Relaxed structures from a DFT study of one Ne atom in amorphous Si2N2O

They can include metastable forms, forms that only their symmetry keeps from distorting, and reference structures, such as a clean host or a free molecule. Many lattices were held, and may come from another functional. Learned potentials proposed many of the starting structures, and made any amorphous part.

A cell of the film with one added Ne (44 N, 1 Ne, 22 O and 44 Si atoms), relaxed in r2SCAN+rVV10:
111
Lattice="11.2643 -0.0167 0.0338 -0.0167 10.9049 0.0564 0.0338 0.0564 10.6655" pbc="T T T"
N 0.904 2.764 0.241
Si 6.055 7.442 0.169
N 2.363 8.037 0.312
Si 0.919 8.963 0.339
Si 8.779 5.946 0.451
Si 0.384 1.111 0.574
O 1.649 5.374 0.566
N 7.084 6.245 0.845
N 3.448 3.305 0.986
N 6.505 10.699 0.974
Si 4.985 9.831 1.085
N 1.251 10.532 1.074
Si 1.821 3.863 1.155
Si 6.522 4.698 1.211
Si 1.846 6.795 1.354
O 5.328 8.252 1.399
O 5.674 2.274 1.619
N 0.327 7.704 1.612
O 10.637 1.087 1.865
N 9.629 5.676 1.913
O 7.658 3.937 2.027
Si 6.69 1.05 2.07
O 5.128 4.845 2.145
O 8.222 1.539 2.155
N 4.004 10.646 2.167
Si 4.478 3.116 2.286
Si 2.333 10.44 2.456
O 1.384 3.972 2.743
N 2.875 6.458 2.726
Si 10.469 6.947 2.753
Si 9.429 0.709 2.854
O 8.797 10.106 2.89
Si 8.798 4.576 2.965
Si 4.424 5.97 3.3
O 2.212 9.003 3.256
O 9.153 7.688 3.395
O 2.391 0.692 3.537
N 6.036 0.736 3.544
N 10.043 3.627 3.53
Si 4.164 0.699 3.655
N 4.138 2.528 3.786
Si 0.292 4.411 3.887
Si 2.989 7.764 3.909
N 4.715 7.5 4.006
Si 8.429 8.989 4.022
N 0.067 6.179 4.13
O 7.862 5.131 4.18
N 9.831 1.017 4.504
N 4.936 4.987 4.569
N 6.795 9.152 4.644
Ne 0.524 10.138 4.742
Si 10.138 2.634 4.917
Si 6.252 10.787 4.999
Si 4.695 3.396 5.129
Si 6.568 5.066 5.161
N 4.487 10.817 5.23
Si 5.758 7.959 5.313
N 0.366 3.439 5.363
N 2.364 7.319 5.444
N 9.254 9.401 5.399
Si 0.734 6.832 5.68
N 6.321 3.409 5.773
Si 9.141 0.128 5.879
N 6.731 6.628 5.938
N 7.424 0.662 6.063
N 9.04 2.821 6.16
O 3.624 3.217 6.314
Si 7.428 2.35 6.547
N 4.615 8.499 6.543
Si 3.782 10.089 6.582
O 0.89 5.578 6.716
N 0.121 8.1 6.73
Si 9.841 8.823 6.846
O 2.144 9.99 6.843
Si 3.392 7.296 6.861
Si 0.622 4.002 6.967
O 8.896 5.346 7.102
N 3.887 5.75 7.323
Si 7.737 6.496 7.343
N 10.04 10.536 7.372
Si 9.166 3.781 7.553
O 4.285 0.176 7.703
Si 3.298 4.082 7.651
N 8.65 7.937 7.788
Si 1.29 8.908 7.813
N 1.791 3.384 8.079
N 7.735 3.04 8.197
N 10.687 3.619 8.209
N 2.633 7.957 8.288
N 6.693 5.688 8.488
Si 4.959 5.702 8.696
O 6.563 0.187 8.983
N 4.306 4.107 8.978
Si 10.442 10.633 9.033
Si 4.925 0.191 9.15
Si 0.531 2.773 9.196
Si 7.268 4.247 9.293
N 0.409 9.378 9.295
Si 8.659 8.366 9.462
N 11.147 1.148 9.599
Si 3.549 8.213 9.741
O 4.505 1.572 9.876
N 4.74 6.949 9.865
N 9.056 10.034 9.885
N 7.083 8.578 10.024
O 8.67 4.711 10.09
N 4.348 9.754 10.116
Si 7.355 10.279 10.206
Si 4.601 3.118 10.29
O 9.465 7.244 10.32
N 6.158 3.874 10.515

A cell of the film with one added Ne (44 N, 1 Ne, 22 O and 44 Si atoms), relaxed in r2SCAN+rVV10:
111
Lattice="11.2643 -0.0167 0.0338 -0.0167 10.9049 0.0564 0.0338 0.0564 10.6655" pbc="T T T"
Si 6.079 7.446 0.15
N 0.891 2.777 0.245
N 2.391 8.062 0.313
Si 0.945 8.983 0.341
Si 8.794 5.946 0.421
Si 0.389 1.098 0.533
O 1.696 5.401 0.489
N 7.099 6.241 0.814
N 3.445 3.306 0.987
N 6.524 10.711 0.954
Si 1.824 3.904 1.123
Si 5.011 9.824 1.078
N 1.279 10.55 1.11
Si 6.531 4.698 1.19
Si 1.868 6.802 1.327
O 5.367 8.248 1.393
O 5.669 2.264 1.621
N 0.339 7.704 1.577
O 10.472 0.976 1.653
N 9.646 5.687 1.887
O 7.676 3.949 1.999
Si 6.687 1.046 2.072
O 5.141 4.84 2.127
O 8.188 1.589 2.224
N 4.024 10.61 2.177
Si 4.469 3.095 2.29
Si 2.364 10.384 2.502
O 1.387 4.137 2.7
N 2.9 6.456 2.698
Si 10.477 6.968 2.724
Si 9.403 0.702 2.816
Si 8.809 4.591 2.939
O 8.736 10.119 2.884
Ne 0.825 1.889 3.177
Si 4.443 5.961 3.281
O 9.146 7.697 3.342
O 2.157 8.942 3.262
N 6.05 0.692 3.543
N 10.062 3.655 3.507
O 2.493 0.495 3.707
Si 4.217 0.634 3.692
N 4.129 2.486 3.784
Si 0.291 4.477 3.875
Si 2.992 7.733 3.907
N 4.726 7.489 4.003
Si 8.441 8.982 4.012
N 0.06 6.228 4.129
O 7.868 5.132 4.157
N 9.899 1.023 4.452
N 4.942 4.962 4.548
N 6.833 9.125 4.677
Si 10.162 2.653 4.886
Si 6.307 10.767 5.012
Si 4.705 3.369 5.115
Si 6.576 5.046 5.14
N 0.379 3.483 5.342
Si 5.769 7.941 5.314
N 9.342 9.408 5.341
N 4.569 10.807 5.282
N 2.382 7.293 5.443
N 6.342 3.383 5.741
Si 0.742 6.85 5.678
Si 9.215 0.133 5.831
N 6.733 6.602 5.927
N 7.494 0.653 6.035
N 9.069 2.82 6.133
O 3.652 3.202 6.318
Si 7.461 2.338 6.521
N 4.631 8.48 6.548
Si 3.805 10.073 6.591
O 0.882 5.6 6.721
N 0.144 8.114 6.726
Si 9.866 8.829 6.817
O 2.158 9.975 6.802
Si 3.404 7.284 6.86
Si 0.634 4.022 6.956
O 8.913 5.344 7.084
N 3.902 5.741 7.319
Si 7.749 6.488 7.324
N 10.078 10.538 7.341
Si 9.185 3.78 7.531
Si 3.318 4.077 7.646
O 4.251 0.166 7.728
N 8.658 7.946 7.747
Si 1.313 8.918 7.803
N 1.804 3.4 8.067
N 7.755 3.034 8.171
N 10.7 3.621 8.194
N 2.65 7.961 8.284
N 6.709 5.68 8.477
Si 4.974 5.698 8.691
O 6.566 0.198 8.964
N 4.315 4.106 8.981
Si 10.47 10.638 9.003
Si 4.931 0.194 9.155
Si 0.55 2.783 9.181
Si 7.285 4.235 9.277
N 0.438 9.391 9.292
Si 8.671 8.374 9.425
N 11.209 1.144 9.549
Si 3.569 8.218 9.734
N 9.071 10.044 9.842
O 4.506 1.571 9.885
N 4.757 6.952 9.855
N 7.099 8.586 9.999
O 8.687 4.702 10.069
N 4.375 9.75 10.116
Si 7.37 10.289 10.181
Si 4.61 3.117 10.291
O 9.471 7.241 10.277
N 6.178 3.854 10.503

A cell of the film with one added Ne (44 N, 1 Ne, 22 O and 44 Si atoms), relaxed in r2SCAN+rVV10:
111
Lattice="11.2643 -0.0167 0.0338 -0.0167 10.9049 0.0564 0.0338 0.0564 10.6655" pbc="T T T"
Si 6.056 7.445 0.206
N 0.892 2.783 0.271
N 2.369 8.067 0.343
Si 0.916 8.983 0.364
Si 8.78 5.943 0.481
Si 0.35 1.136 0.612
O 1.675 5.388 0.585
N 7.086 6.249 0.882
N 3.449 3.289 1.006
N 6.505 10.702 1.017
Si 4.977 9.839 1.119
N 1.22 10.55 1.113
Si 1.827 3.874 1.176
Si 6.52 4.704 1.246
Si 1.849 6.812 1.373
O 5.325 8.259 1.43
N 0.326 7.71 1.626
O 5.679 2.284 1.651
O 10.632 1.129 1.919
N 9.633 5.678 1.942
Si 6.69 1.058 2.107
O 7.659 3.943 2.058
O 8.218 1.552 2.223
O 5.116 4.853 2.17
N 3.972 10.636 2.201
Si 4.473 3.118 2.314
Si 2.295 10.446 2.507
O 1.391 3.992 2.766
N 2.869 6.486 2.752
Si 10.472 6.956 2.774
Si 9.435 0.722 2.905
O 8.802 10.121 2.925
Si 8.802 4.58 2.996
Si 4.416 5.987 3.328
O 2.146 9.025 3.341
O 9.154 7.697 3.411
O 2.37 0.696 3.588
N 6.019 0.736 3.568
N 10.051 3.635 3.561
Si 4.149 0.697 3.686
N 4.127 2.531 3.814
Si 0.298 4.427 3.913
Si 2.975 7.784 3.945
N 4.708 7.519 4.031
Si 8.442 8.997 4.053
O 7.862 5.135 4.209
N 0.07 6.196 4.156
N 9.88 1.016 4.547
N 4.927 4.998 4.595
N 6.811 9.155 4.68
Si 10.155 2.644 4.949
Si 6.254 10.788 5.021
Si 4.683 3.405 5.157
Si 6.563 5.07 5.184
N 4.487 10.804 5.247
Si 5.76 7.963 5.336
N 0.374 3.462 5.396
N 9.293 9.413 5.415
N 2.369 7.316 5.479
Si 0.735 6.85 5.707
N 6.314 3.412 5.79
Si 9.159 0.137 5.907
N 6.727 6.631 5.961
N 7.436 0.67 6.072
N 9.039 2.833 6.177
O 3.616 3.225 6.349
Si 7.427 2.356 6.562
N 4.624 8.491 6.573
Si 3.808 10.083 6.609
O 0.869 5.605 6.755
N 0.135 8.13 6.752
Si 3.395 7.298 6.893
Si 9.85 8.837 6.877
O 2.168 10.01 6.869
Si 0.615 4.028 7.001
O 8.888 5.358 7.118
N 3.881 5.753 7.363
Si 7.731 6.507 7.367
N 10.03 10.547 7.414
Si 9.154 3.796 7.568
O 4.401 0.153 7.702
Si 3.289 4.087 7.689
N 8.653 7.947 7.812
Si 1.302 8.931 7.836
N 1.773 3.407 8.119
N 7.726 3.051 8.213
N 10.669 3.646 8.233
N 2.64 7.975 8.318
N 6.692 5.698 8.517
Si 4.956 5.704 8.731
O 6.634 0.178 9.022
Ne 2.315 0.696 9.038
N 4.304 4.107 9.011
Si 10.43 10.648 9.075
Si 4.999 0.185 9.169
Si 0.492 2.801 9.235
Si 7.268 4.254 9.319
N 0.42 9.408 9.317
Si 8.667 8.357 9.492
N 11.061 1.19 9.656
Si 3.559 8.229 9.77
O 4.596 1.575 9.889
N 4.74 6.955 9.899
N 9.077 10.013 9.944
O 8.669 4.709 10.119
N 7.096 8.572 10.067
N 4.373 9.766 10.137
Si 4.619 3.116 10.317
O 9.473 7.226 10.336
Si 7.381 10.267 10.268
N 6.162 3.888 10.546

A cell of the film with one added Ne (44 N, 1 Ne, 22 O and 44 Si atoms), relaxed in r2SCAN+rVV10:
111
Lattice="10.8818 0.0427 0.0285 0.0427 10.5321 -0.1121 0.0285 -0.1121 10.9284" pbc="T T T"
Si 2.834 0.142 0.1
Si 0.702 2.416 0.305
N 9.23 5.299 0.278
Si 7.18 0.11 0.639
Si 8.876 3.577 0.579
Si 2.264 5.048 0.655
Si 5.189 6.102 0.76
Ne 4.645 2.464 1.219
N 6.849 6.479 1.307
N 4.697 7.682 1.338
N 3.876 5.109 1.374
O 6.75 9.43 1.441
Si 8.548 6.316 1.542
N 9.356 7.92 1.511
N 3.496 10.501 1.541
O 7.252 1.406 1.571
N 1.873 7.974 1.603
Si 3.429 8.732 1.812
N 0.863 2.487 1.925
O 1.261 5.421 1.889
Si 6.264 7.972 1.944
N 8.961 3.065 2.293
Si 1.436 6.792 2.744
Si 7.745 2.022 2.979
Si 10.571 2.905 3.012
O 0.083 9.726 2.967
Si 3.776 5.257 3.124
O 8.779 5.784 3.103
Si 10.036 8.443 3.061
Si 3.389 0.246 3.375
N 3.69 9.113 3.494
N 6.591 8 3.606
N 2.827 6.586 3.696
N 0.039 7.078 3.693
N 2.931 3.993 3.848
N 5.344 5.417 3.753
O 1.951 0.719 3.894
N 7.254 0.507 3.965
O 10.337 1.634 4.096
N 6.726 2.891 4.074
N 10.878 4.275 4.095
Si 0.434 0.303 4.222
Si 9.97 5.731 4.25
O 8.952 8.872 4.182
Si 7.426 9.373 4.247
N 4.369 1.342 4.318
Si 3.428 7.881 4.604
Si 6.051 1.446 4.747
Si 6.042 6.734 4.679
Si 6.052 4.273 4.822
Si 3.543 2.791 4.891
Si 1.502 4.246 4.889
N 6.913 5.545 5.617
N 4.794 7.429 5.564
N 2.044 2.848 5.723
O 6.841 9.304 5.748
N 0.472 10.292 5.776
N 4.868 3.472 5.876
O 1.281 5.48 6
N 9.54 5.861 6.014
N 2.654 8.432 6.003
O 9.181 1.217 6.456
O 8.034 3.494 6.529
N 6.335 1.313 6.622
Si 8.136 5.131 6.732
Si 1.283 9.057 6.692
Si 0.085 6.158 6.919
Si 4.093 8.18 6.9
Si 6.363 10.09 7.048
Si 10.618 0.823 7.108
Si 7.971 2.024 7.123
O 0.332 7.77 7.076
Si 5.052 2.543 7.305
Si 2.078 2.7 7.38
N 4.734 9.721 7.412
N 3.538 1.752 7.592
O 0.633 2.012 7.705
O 6.539 7.168 7.899
O 2.205 4.149 8.114
N 1.956 9.881 8.11
N 7.587 9.652 8.166
Si 3.467 0.165 8.294
O 3.946 7.262 8.255
N 10.254 -0.039 8.549
N 8.016 5.113 8.52
N 10.772 5.544 8.6
N 5.839 3.128 8.7
N 8.088 1.668 8.769
Si 7.394 8.158 8.932
Si 8.68 0.101 9.111
Si 5.327 7.042 9.051
Si 1.355 4.884 9.313
Si 0.758 10.094 9.39
Si 6.665 4.494 9.466
Si 9.273 5.8 9.522
N 8.772 7.477 9.694
O 3.851 0.507 9.839
Si 6.784 2.117 9.772
O 6.035 8.269 9.91
N 5.46 5.63 9.984
N 2.037 6.164 10.313
N 0.308 8.643 10.285
O 6.292 0.704 10.399
O 2.867 8.91 10.517
N 1.326 0.738 10.614
N 1.553 3.73 10.596
N 8.699 10.046 10.645
O 10.025 2.564 10.714
N 7.305 3.437 10.737
Si 1.692 7.776 10.828
Si 9.564 8.528 10.855

A cell of the film with one added Ne (44 N, 1 Ne, 22 O and 44 Si atoms), relaxed in r2SCAN+rVV10:
111
Lattice="10.8818 0.0427 0.0285 0.0427 10.5321 -0.1121 0.0285 -0.1121 10.9284" pbc="T T T"
Si 1.626 7.905 -0.078
Si 9.501 8.664 -0.054
Si 2.797 0.171 0.115
Si 0.66 2.43 0.33
N 9.193 5.319 0.295
Si 8.836 3.597 0.593
Si 7.134 0.133 0.651
Si 2.233 5.062 0.682
Si 5.155 6.115 0.778
N 6.814 6.497 1.324
N 3.854 5.104 1.395
N 4.661 7.697 1.351
N 9.323 7.938 1.528
O 6.71 9.454 1.459
O 7.195 1.434 1.578
Si 8.513 6.336 1.562
N 1.84 7.992 1.624
N 3.426 0.005 1.662
Si 3.395 8.759 1.812
N 0.826 2.488 1.949
O 1.244 5.439 1.924
Si 6.229 7.993 1.959
N 8.928 3.076 2.301
Si 1.41 6.815 2.773
Si 7.708 2.037 2.984
Si 10.531 2.916 3.03
O 0.059 9.742 2.976
Si 3.744 5.278 3.147
O 8.744 5.803 3.122
Si 10.006 8.462 3.075
Si 3.358 0.269 3.38
N 3.658 9.138 3.494
N 6.568 8.023 3.618
N 2.804 6.613 3.724
N 10.888 7.139 3.741
N 5.307 5.447 3.782
O 1.921 0.736 3.915
N 2.896 4.017 3.871
N 7.215 0.538 3.979
O 10.304 1.647 4.118
N 6.708 2.921 4.071
N 10.836 4.287 4.112
Si 0.403 0.316 4.235
O 8.923 8.906 4.19
N 4.339 1.36 4.314
Si 9.936 5.749 4.269
Si 7.395 9.404 4.258
Si 3.411 7.918 4.618
Si 6.015 6.766 4.701
Si 6.016 1.492 4.763
Si 6.032 4.292 4.826
Si 3.51 2.798 4.894
Si 1.46 4.257 4.906
N 6.869 5.565 5.645
N 4.788 7.506 5.578
N 2.019 2.867 5.742
O 6.833 9.328 5.766
N 0.435 10.294 5.787
N 4.875 3.423 5.852
O 1.225 5.487 6.017
N 9.498 5.887 6.032
N 2.631 8.459 6.019
O 9.138 1.221 6.47
O 8.015 3.515 6.545
N 6.316 1.333 6.641
Si 1.256 9.071 6.708
Si 8.099 5.152 6.752
Ne 3.728 5.427 6.824
Si 4.076 8.24 6.919
Si 10.924 6.218 6.97
Si 10.574 0.821 7.115
Si 7.943 2.046 7.14
O 0.31 7.783 7.098
Si 6.347 10.119 7.059
Si 5.027 2.545 7.312
Si 2.031 2.7 7.396
N 4.714 9.775 7.418
N 3.504 1.775 7.607
O 0.588 2.01 7.704
O 6.495 7.207 7.927
N 1.927 9.9 8.126
O 2.111 4.129 8.158
N 7.561 9.679 8.185
Si 3.437 0.193 8.309
O 3.915 7.385 8.316
N 7.971 5.143 8.537
N 10.218 -0.03 8.565
N 10.725 5.566 8.625
N 5.802 3.154 8.707
N 8.059 1.697 8.789
Si 7.368 8.188 8.952
Si 8.648 0.128 9.133
Si 5.292 7.099 9.091
Si 1.294 4.894 9.352
Si 0.725 10.113 9.404
Si 6.618 4.524 9.476
Si 9.229 5.824 9.543
N 8.74 7.501 9.713
Si 6.748 2.145 9.785
O 3.815 0.528 9.855
O 6.024 8.309 9.948
N 5.415 5.666 9.996
N 1.998 6.178 10.337
N 0.275 8.665 10.304
O 6.253 0.729 10.405
N 1.289 0.761 10.626
N 1.505 3.75 10.636
O 2.834 8.931 10.552
O 9.987 2.583 10.729
N 8.661 10.07 10.666
N 7.26 3.466 10.751

A cell of the film with one added Ne (44 N, 1 Ne, 22 O and 44 Si atoms), relaxed in r2SCAN+rVV10:
111
Lattice="10.8818 0.0427 0.0285 0.0427 10.5321 -0.1121 0.0285 -0.1121 10.9284" pbc="T T T"
Si 1.678 7.88 -0.077
Si 9.547 8.643 -0.054
Si 2.846 0.146 0.119
Si 0.718 2.406 0.325
N 9.247 5.299 0.294
Si 8.892 3.577 0.595
Si 7.178 0.121 0.667
Si 2.293 5.034 0.68
Si 5.21 6.089 0.777
N 6.868 6.475 1.325
N 3.911 5.075 1.394
N 4.71 7.668 1.354
N 9.376 7.912 1.523
O 6.755 9.43 1.461
O 7.217 1.422 1.596
Si 8.566 6.312 1.561
N 1.891 7.971 1.625
N 3.517 10.516 1.556
Si 3.45 8.735 1.813
N 0.879 2.461 1.945
O 1.295 5.414 1.916
Si 6.276 7.967 1.961
N 8.978 3.048 2.307
Si 1.462 6.789 2.767
Si 7.747 2.028 2.995
Si 10.588 2.883 3.031
O 0.117 9.713 2.979
Si 3.803 5.249 3.144
O 8.801 5.776 3.121
Si 10.058 8.438 3.065
Si 3.416 0.244 3.392
N 3.732 9.111 3.494
N 6.605 7.998 3.623
N 2.857 6.584 3.712
N 0.057 7.073 3.712
N 5.368 5.415 3.777
O 1.977 0.694 3.931
N 2.955 3.984 3.865
N 7.266 0.517 3.979
O 10.364 1.618 4.124
N 6.745 2.896 4.103
N 10.901 4.258 4.102
O 8.954 8.899 4.146
Si 0.456 0.282 4.245
N 4.392 1.341 4.34
Si 9.998 5.715 4.264
Si 7.427 9.385 4.252
Si 3.466 7.885 4.609
Si 6.068 6.732 4.698
Si 6.071 1.45 4.772
Si 3.566 2.787 4.912
Si 1.524 4.224 4.896
Si 6.073 4.276 4.851
N 6.945 5.546 5.639
N 4.822 7.427 5.581
N 2.063 2.83 5.736
O 6.835 9.336 5.755
N 0.474 10.256 5.798
N 4.882 3.479 5.901
O 1.322 5.454 6.008
N 9.589 5.82 6.033
N 2.692 8.455 5.998
O 9.181 1.19 6.479
O 8.061 3.485 6.548
N 6.346 1.322 6.647
Ne 9.033 8.37 6.597
Si 8.17 5.12 6.749
Si 1.321 9.04 6.712
Si 0.135 6.119 6.943
Si 4.115 8.181 6.912
Si 10.623 0.797 7.124
Si 7.986 2.019 7.148
O 0.45 7.713 7.134
Si 6.364 10.102 7.072
Si 5.063 2.547 7.328
Si 2.085 2.685 7.393
N 4.742 9.721 7.432
N 3.552 1.751 7.613
O 0.641 1.989 7.71
O 6.547 7.184 7.926
O 2.204 4.131 8.135
N 1.97 9.876 8.13
N 7.55 9.685 8.23
Si 3.479 0.164 8.313
O 3.954 7.259 8.264
N 8.033 5.119 8.534
N 10.297 10.473 8.458
N 10.789 5.526 8.628
N 5.853 3.133 8.719
N 8.109 1.682 8.796
Si 7.384 8.174 8.972
Si 8.683 0.11 9.144
Si 5.329 7.041 9.07
Si 1.371 4.871 9.344
Si 0.768 10.085 9.406
Si 6.682 4.499 9.48
Si 9.287 5.805 9.54
N 8.777 7.487 9.711
Si 6.795 2.125 9.795
O 3.862 0.505 9.857
O 6.024 8.264 9.945
N 5.474 5.628 9.999
N 2.059 6.154 10.339
N 0.322 8.636 10.305
O 6.297 0.715 10.421
N 1.336 0.732 10.626
N 1.576 3.719 10.625
O 2.886 8.906 10.551
O 10.044 2.566 10.731
N 8.706 10.054 10.679
N 7.319 3.445 10.757

A cell of the film with one added Ne (44 N, 1 Ne, 22 O and 44 Si atoms), relaxed in r2SCAN+rVV10:
111
Lattice="10.9159 -0.0544 0.1311 -0.0544 10.9652 0.2415 0.1311 0.2415 10.8042" pbc="T T T"
O 2.269 2.847 0.102
N 1.863 0.174 0.305
N 1.965 6.482 0.437
O 4.127 9.865 0.542
Si 0.447 7.114 0.775
O 7.09 1.915 0.946
N 9.025 4.028 0.931
Si 3.508 6.011 0.899
O 7.632 10.49 0.959
Si 6.315 3.32 1.069
Si 10.094 2.669 1.21
N 0.651 8.797 1.207
N 4.67 2.947 1.293
N 4.438 7.414 1.322
Si 3.123 10.66 1.51
O 7.618 6.35 1.671
Si 8.693 7.565 1.662
Si 7.815 0.755 1.754
N 10.134 6.496 1.867
O 0.386 3.205 2.025
N 9.397 1.355 2.128
O 3.475 5.073 2.159
Si 8.297 4.966 2.285
N 3.836 0.682 2.477
N 6.817 4.115 2.553
Si 4.015 2.364 2.785
Si 3.933 7.974 2.86
Si 0.959 9.075 2.88
N 2.716 9.404 2.904
N 8.351 8.566 3.061
N 7.065 0.144 3.151
N 5.143 9.066 3.413
Si 1.077 3.305 3.506
Si 10.73 6.041 3.491
Si 10.178 0.801 3.573
N 2.751 3.178 3.555
Si 6.845 9.394 3.583
Si 3.019 5.114 3.728
O 3.154 6.881 3.736
N 10.746 10.144 3.73
N 1.114 5.054 3.789
N 9.151 5.306 3.826
N 0.184 7.769 3.777
O 5.274 2.458 3.89
Si 4.056 10.397 3.856
Si 5.954 3.987 4.047
Si 9.744 8.758 4.13
N 0.214 2.032 4.364
N 4.629 4.918 4.636
Si 7.46 0.29 4.846
N 9.085 0.659 4.903
O 7.234 6.823 5.117
N 7.142 4.112 5.306
Si 8.187 5.482 5.262
N 7.04 9.572 5.288
N 4.154 11.004 5.421
O 9.256 8.268 5.683
Ne 2.625 8.37 5.693
N 6.703 1.427 5.859
Si 10.139 1.562 5.906
Si 4.963 1.44 5.995
Si 7.336 8.138 6.091
O 2.71 5.206 6.152
Si 4.243 4.568 6.282
Si 7.529 2.844 6.393
N 4.134 2.868 6.553
N 9.273 2.894 6.575
O 0.635 7.011 6.606
N 9.203 5.732 6.683
Si 9.979 7.319 6.888
Si 3.827 10.352 7.032
N 10.691 0.421 7.088
Si 1.562 5.769 7.136
O 4.667 9.034 7.335
O 2.216 10.348 7.284
O 0.531 4.528 7.417
Si 9.825 4.271 7.478
N 4.577 0.688 7.573
N 7.077 7.879 7.647
O 6.923 3.19 7.848
N 4.999 5.143 7.793
Si 1.253 0.361 7.857
Si 3.754 2.062 8.102
N 9.737 8.456 8.159
N 2.484 6.407 8.414
Si 5.803 8.501 8.448
Si 9.91 10.199 8.447
N 2.083 1.697 8.584
Si 5.878 3.932 8.822
Si 4.128 6.098 8.918
O 9.327 3.984 8.991
O 8.505 10.634 9.134
N 4.585 2.887 9.327
N 4.719 7.595 9.445
N 0.315 10.536 9.383
Si 1.836 7.374 9.624
O 8.612 6.26 9.689
Si 9.489 7.612 9.658
O 2.311 8.953 9.776
N 0.165 7.305 9.916
N 6.264 9.373 9.925
Si 8.486 4.711 10.172
Si 1.546 1.889 10.257
N 6.806 4.294 10.28
N 4.111 5.255 10.411
Si 7.793 9.879 10.409
Si 1.27 9.936 10.636
O 10.91 2.274 10.654
Si 3.911 3.598 10.722
Si 4.926 8.69 10.787
N 8.839 8.582 10.919

A cell of the film with one added Ne (44 N, 1 Ne, 22 O and 44 Si atoms), relaxed in r2SCAN+rVV10:
111
Lattice="10.9159 -0.0544 0.1311 -0.0544 10.9652 0.2415 0.1311 0.2415 10.8042" pbc="T T T"
N 1.866 0.172 0.298
N 1.964 6.479 0.438
O 4.134 9.869 0.542
Si 0.448 7.114 0.775
N 9.024 4.024 0.931
Si 3.505 6.015 0.911
O 7.082 1.923 0.991
O 7.653 10.497 0.954
Si 6.304 3.326 1.074
Si 10.096 2.668 1.213
N 0.654 8.797 1.208
N 4.655 2.956 1.288
N 4.429 7.417 1.34
Si 3.125 10.663 1.507
O 7.62 6.351 1.665
Si 8.698 7.561 1.665
Si 7.82 0.752 1.763
N 10.137 6.493 1.868
O 0.388 3.208 2.027
N 9.401 1.356 2.133
O 3.467 5.102 2.188
Si 8.295 4.967 2.281
N 3.835 0.688 2.473
N 6.807 4.131 2.549
Si 4.01 2.37 2.786
Si 3.929 7.974 2.884
Si 0.96 9.076 2.883
N 2.717 9.408 2.908
N 8.351 8.563 3.062
N 7.07 0.137 3.156
N 5.146 9.07 3.416
Si 1.077 3.309 3.51
Si 10.73 6.042 3.492
Si 10.18 0.802 3.577
N 2.752 3.183 3.564
Si 6.847 9.389 3.591
N 10.747 10.145 3.731
N 1.112 5.057 3.799
Si 3.015 5.129 3.759
N 9.151 5.307 3.821
O 3.151 6.909 3.801
N 0.183 7.77 3.775
O 5.277 2.462 3.884
Si 4.058 10.4 3.85
Si 5.955 3.991 4.044
Si 9.745 8.759 4.129
N 0.215 2.033 4.368
N 4.637 4.923 4.641
Si 7.46 0.287 4.852
N 9.084 0.661 4.905
O 7.238 6.823 5.123
N 7.152 4.11 5.294
Si 8.192 5.482 5.258
N 7.043 9.569 5.297
N 4.157 11 5.416
O 9.261 8.269 5.682
N 6.701 1.426 5.868
Si 10.14 1.558 5.909
Si 4.959 1.436 5.996
O 2.715 5.204 6.14
Si 7.341 8.135 6.1
Si 4.251 4.572 6.284
Si 7.532 2.849 6.388
N 4.138 2.87 6.549
N 9.276 2.891 6.58
O 0.662 7.028 6.573
N 9.217 5.733 6.674
Si 10 7.316 6.874
Si 3.822 10.335 7.02
N 10.694 0.404 7.08
Si 1.57 5.78 7.12
O 4.664 9.02 7.331
O 2.207 10.309 7.255
O 0.536 4.543 7.412
Si 9.832 4.272 7.476
N 4.55 0.682 7.566
N 7.077 7.874 7.655
Si 1.259 0.338 7.842
O 6.92 3.234 7.83
N 4.995 5.159 7.793
Si 3.739 2.066 8.092
N 9.749 8.436 8.154
N 2.481 6.404 8.411
Si 9.921 10.178 8.438
Si 5.801 8.492 8.457
N 2.074 1.683 8.572
Si 5.869 3.949 8.816
Si 4.121 6.103 8.924
O 9.333 3.983 8.989
O 8.518 10.597 9.128
N 4.559 2.912 9.308
Ne 6.586 1.159 9.439
N 0.323 10.522 9.375
N 4.708 7.598 9.455
Si 1.835 7.369 9.625
O 8.606 6.254 9.689
Si 9.491 7.599 9.655
O 2.314 8.947 9.777
N 0.166 7.295 9.917
N 6.278 9.344 9.943
Si 1.539 1.882 10.247
Si 8.485 4.704 10.171
N 6.804 4.283 10.278
N 4.109 5.262 10.42
Si 7.809 9.863 10.416
Si 1.274 9.931 10.635
O 10.904 2.266 10.655
Si 3.898 3.604 10.715
Si 4.929 8.685 10.802
O 2.388 3.089 10.89
N 8.854 8.572 10.922
